Relaxed crystal structures

KLi6BiO6 (R-3m), relaxed in HSE06:
{"group": "R-3m", "cell": {"a": 8.381, "c": 7.272}, "sites": [["K", "3a", 0, 0, 0], ["Li", "18g", 0.345, 0, 0.5], ["Bi", "3b", 0, 0, 0.5], ["O", "18h", 0.1229, 0.8771, 0.655]]}

BiSnSbO6 (P312), relaxed in HSE06:
{"group": "P312", "cell": {"a": 5.34, "c": 4.978}, "sites": [["Bi", "1a", 0, 0, 0], ["Sn", "1d", "1/3", "2/3", 0.5], ["Sb", "1f", "2/3", "1/3", 0.5], ["O", "6l", 0.3689, 0.0103, 0.2809]]}

Na4BiInO6 (C2), relaxed in HSE06:
{"group": "C2", "cell": {"a": 5.666, "b": 9.791, "c": 5.814, "beta": 109.36}, "sites": [["Bi", "2a", 0, 0, 0], ["In", "2a", 0, 0.3344, 0], ["Na", "2a", 0, 0.6673, 0], ["Na", "2b", 0, 0.5077, 0.5], ["Na", "2b", 0, 0.1681, 0.5], ["Na", "2b", 0, 0.8268, 0.5], ["O", "4c", 0.2079, 0.1619, 0.2174], ["O", "4c", 0.7647, 0.9876, 0.2139], ["O", "4c", 0.2478, 0.8527, 0.2168]]}

Na3BiZn2O6 (C2/m), relaxed in HSE06:
{"group": "C2/m", "cell": {"a": 5.45, "b": 9.448, "c": 5.708, "beta": 108.45}, "sites": [["Bi", "2a", 0, 0, 0], ["Zn", "4g", 0, 0.3338, 0], ["Na", "2d", 0, 0.5, 0.5], ["Na", "4h", 0, 0.1739, 0.5], ["O", "4i", 0.7457, 0, 0.2095], ["O", "8j", 0.232, 0.1623, 0.2095]]}

Na4BiGaO6 (C2), relaxed in HSE06:
{"group": "C2", "cell": {"a": 5.482, "b": 9.498, "c": 5.761, "beta": 108.78}, "sites": [["Bi", "2a", 0, 0, 0], ["Ga", "2a", 0, 0.3347, 0], ["Na", "2a", 0, 0.6668, 0], ["Na", "2b", 0, 0.5069, 0.5], ["Na", "2b", 0, 0.1754, 0.5], ["Na", "2b", 0, 0.8244, 0.5], ["O", "4c", 0.2005, 0.1713, 0.2105], ["O", "4c", 0.7506, 0.9793, 0.2099], ["O", "4c", 0.2638, 0.8503, 0.2086]]}
